CsAgPo (P4/nmm)

CsAgPo was built from KAgPo (P4/nmm; itself a constructed crystal) by replacing K by Cs.

r2SCAN: meta-GGA DFT (our DFT code), gave the structure
HSE06: hybrid DFT (our DFT code), relaxed for itself
PBEsol: plane-wave DFT (VASP), relaxed for itself
PBEsol+D3(BJ)-ATM+SOC: plane-wave DFT (our DFT code), relaxed for itself

Computing times, on virtual CPUs of a shared Intel Xeon server
Method | k-points | One run
r2SCAN (our DFT code) | 5×5×3 | 70 s on 1 CPU
r2SCAN (VASP) | 5×5×3 | not given
PBEsol (VASP) | 5×5×3 | not given
PBEsol+D3(BJ)-ATM+SOC (our DFT code) | 5×5×3 | 46 s on 2 CPUs
rSCAN (VASP) | 5×5×3 | not given
M06-SX (VASP) | 3×3×2 | not given
HSE06 (our DFT code) | 4×4×2 | 1.8 min on 2 CPUs
One run is the wall time to compute the 6-atom cell from scratch, at fixed geometry with those k-points, plus any analysis of its bands, orbitals and charges, which differs between methods. Semilocal runs correct the energies, forces and stresses of HSE06 (our DFT code) for a coarse k-mesh, and a single run's time leaves them out.

Spin-orbit coupling splits the 6p bands of Po by 2 eV or more, so the gaps, masses and densities of states of a method without it are rough. The HSE06 k-mesh is coarse, which can put its gap about 0.1 eV off.

Tetragonal, P4/nmm (No. 129, origin choice 1), with a = 5.205 Å, c = 8.542 Å
Cs 2c (1/2, 0, 0.328)
Ag 2a (0, 0, 0)
Po 2c (0, 1/2, 0.183)

Property | r2SCAN | HSE06 | PBEsol | PBEsol+D3(BJ)-ATM+SOC
Band gap (eV) | 0.80 | 1.00 | 0.30 | 0.00
Formation energy (eV/atom) | −0.618 | −0.633 | −0.473 | −0.414
Volume per atom (Å³) | 38.56 | 38.84 | 36.40 | 34.01
Harmonic-mean electron mass (m_e) | 0.130 | 0.133 | 0.072 | n/a
Highest TO phonon at Γ (cm⁻¹) | 86 | n/a | 95 | 104

In r2SCAN the gap is nearly direct; the valence edge is mainly Po p.

At 0 K, r2SCAN finds no imaginary vibration at the zone centre, though PBEsol finds a vibration that is very soft or unstable.